Relaxed structures from a DFT study of B on C's site next to N on C's site in C (Fd-3m)

They can include metastable forms, forms that only their symmetry keeps from distorting, and reference structures, such as a clean host or a free molecule. Many lattices were held, and may come from another functional. Learned potentials proposed many of the starting structures, and made any amorphous part.

A supercell with the defect (1 B, 214 C and 1 N atoms), relaxed in r2SCAN:
216
Lattice="0 0 10.6793 0 -10.6793 0 10.6793 0 0" pbc="T T T"
C 0.444 -10.235 0.445
C 4.005 -10.234 0.445
C 7.566 -10.236 0.445
C 2.226 -8.454 0.445
C 5.789 -8.458 0.445
C 9.346 -8.454 0.446
C 4.023 -6.692 0.418
C 7.564 -6.675 0.445
N 2.2 -4.87 0.419
C 5.785 -4.895 0.445
C 9.343 -4.895 0.445
C 0.442 -3.111 0.44
C 7.565 -3.114 0.445
C 2.225 -1.333 0.445
C 5.784 -1.336 0.446
C 9.345 -1.335 0.444
C 0.449 -6.672 0.453
C 4.003 -3.119 0.453
C 3.115 -9.343 1.335
C 6.677 -9.347 1.334
C 10.231 -9.348 1.336
C 1.329 -7.572 1.345
C 4.897 -7.567 1.327
C 8.454 -7.564 1.335
B 3.122 -5.792 1.342
C 6.674 -5.785 1.335
C 10.233 -5.785 1.335
C 1.326 -3.996 1.329
C 4.902 -3.999 1.345
C 8.454 -4.004 1.335
C 3.115 -2.224 1.335
C 6.678 -2.221 1.336
C 10.233 -2.223 1.336
C 1.335 -0.444 1.335
C 4.894 -0.445 1.335
C 8.455 -0.446 1.335
C 2.225 -10.234 2.225
C 5.785 -10.234 2.225
C 9.343 -10.236 2.224
C 0.438 -8.461 2.224
C 4.004 -8.452 2.223
C 7.564 -8.455 2.225
C 2.198 -6.692 2.242
C 5.782 -6.673 2.223
C 9.344 -6.676 2.226
C 0.449 -4.903 2.222
C 4.023 -4.868 2.242
C 7.564 -4.895 2.225
C 2.233 -3.119 2.222
C 5.791 -3.108 2.224
C 9.345 -3.115 2.224
C 0.445 -1.335 2.224
C 4.006 -1.334 2.226
C 7.566 -1.333 2.224
C 1.334 -9.346 3.116
C 4.893 -9.343 3.113
C 8.454 -9.345 3.115
C 3.107 -7.567 3.117
C 6.673 -7.563 3.113
C 10.232 -7.566 3.117
C 1.33 -5.794 3.122
C 4.897 -5.777 3.117
C 8.454 -5.785 3.115
C 3.125 -3.999 3.122
C 6.676 -4.003 3.116
C 10.237 -4.004 3.112
C 1.334 -2.228 3.112
C 4.897 -2.222 3.117
C 8.455 -2.224 3.115
C 3.115 -0.445 3.115
C 6.675 -0.444 3.115
C 10.234 -0.445 3.115
C 0.445 -10.235 4.005
C 4.005 -10.234 4.005
C 7.564 -10.234 4.004
C 2.226 -8.459 4.008
C 5.784 -8.454 4.003
C 9.343 -8.455 4.005
C 0.438 -6.674 4.011
C 4.004 -6.673 4.002
C 7.564 -6.675 4.005
C 2.226 -4.896 4.004
C 5.789 -4.896 4.008
C 9.346 -4.896 4.003
C 0.446 -3.116 4.003
C 4.004 -3.108 4.011
C 7.566 -3.115 4.005
C 2.226 -1.336 4.003
C 5.785 -1.334 4.005
C 9.345 -1.335 4.004
C 3.114 -9.347 4.897
C 6.674 -9.344 4.894
C 10.234 -9.345 4.895
C 1.334 -7.565 4.896
C 4.893 -7.563 4.893
C 8.454 -7.565 4.895
C 3.115 -5.785 4.894
C 6.677 -5.783 4.897
C 10.231 -5.786 4.898
C 1.336 -4.006 4.894
C 4.896 -4.003 4.896
C 8.456 -4.004 4.894
C 3.116 -2.222 4.898
C 6.675 -2.224 4.895
C 10.235 -2.225 4.894
C 1.334 -0.446 4.894
C 4.895 -0.444 4.895
C 8.454 -0.445 4.895
C 2.225 -10.236 5.786
C 5.785 -10.234 5.784
C 9.344 -10.234 5.784
C 0.445 -8.455 5.785
C 4.005 -8.455 5.784
C 7.564 -8.455 5.784
C 2.225 -6.675 5.784
C 5.785 -6.675 5.784
C 9.343 -6.674 5.786
C 0.445 -4.895 5.784
C 4.005 -4.895 5.784
C 7.566 -4.895 5.786
C 2.225 -3.114 5.784
C 5.785 -3.115 5.785
C 9.345 -3.115 5.784
C 0.445 -1.335 5.784
C 4.005 -1.333 5.786
C 7.565 -1.335 5.784
C 1.334 -9.344 6.676
C 4.895 -9.345 6.674
C 8.454 -9.344 6.674
C 3.115 -7.564 6.674
C 6.675 -7.565 6.674
C 10.234 -7.565 6.675
C 1.335 -5.785 6.674
C 4.895 -5.785 6.674
C 8.455 -5.785 6.675
C 3.115 -4.005 6.674
C 6.674 -4.004 6.675
C 10.234 -4.005 6.674
C 1.335 -2.225 6.674
C 4.895 -2.224 6.675
C 8.454 -2.225 6.674
C 3.115 -0.446 6.675
C 6.675 -0.445 6.674
C 10.234 -0.445 6.674
C 0.445 -10.234 7.564
C 4.005 -10.236 7.563
C 7.565 -10.234 7.564
C 2.226 -8.454 7.565
C 5.785 -8.455 7.563
C 9.345 -8.455 7.564
C 0.445 -6.674 7.564
C 4.006 -6.676 7.563
C 7.566 -6.674 7.563
C 2.225 -4.895 7.562
C 5.784 -4.896 7.565
C 9.345 -4.894 7.564
C 0.444 -3.114 7.563
C 4.005 -3.115 7.564
C 7.564 -3.115 7.564
C 2.224 -1.335 7.564
C 5.785 -1.335 7.564
C 9.344 -1.335 7.564
C 3.116 -9.348 8.451
C 6.675 -9.345 8.454
C 10.235 -9.344 8.455
C 1.334 -7.561 8.457
C 4.897 -7.566 8.452
C 8.455 -7.565 8.454
C 3.115 -5.785 8.453
C 6.678 -5.786 8.451
C 10.233 -5.786 8.453
C 1.334 -4.004 8.45
C 4.892 -4.004 8.457
C 8.454 -4.005 8.454
C 3.116 -2.224 8.453
C 6.674 -2.225 8.455
C 10.234 -2.224 8.454
C 1.335 -0.445 8.454
C 4.895 -0.445 8.454
C 8.454 -0.445 8.454
C 2.225 -10.235 9.343
C 5.785 -10.235 9.344
C 9.345 -10.234 9.344
C 0.446 -8.454 9.345
C 4.004 -8.461 9.337
C 7.566 -8.455 9.344
C 2.233 -6.672 9.348
C 5.791 -6.674 9.337
C 9.345 -6.674 9.344
C 0.442 -4.89 9.34
C 4.003 -4.903 9.348
C 7.565 -4.895 9.343
C 2.22 -3.111 9.34
C 5.784 -3.116 9.345
C 9.343 -3.114 9.343
C 0.444 -1.333 9.343
C 4.005 -1.335 9.344
C 7.564 -1.335 9.344
C 1.336 -9.344 10.235
C 4.896 -9.346 10.233
C 8.456 -9.344 10.234
C 3.125 -7.572 10.229
C 6.676 -7.565 10.233
C 10.237 -7.561 10.233
C 1.326 -5.779 10.225
C 4.902 -5.794 10.229
C 8.454 -5.785 10.234
C 3.109 -3.996 10.225
C 6.674 -4.006 10.235
C 10.23 -4.004 10.233
C 1.334 -2.221 10.233
C 4.892 -2.228 10.233
C 8.454 -2.225 10.234
C 3.115 -0.444 10.234
C 6.674 -0.446 10.234
C 10.234 -0.444 10.234
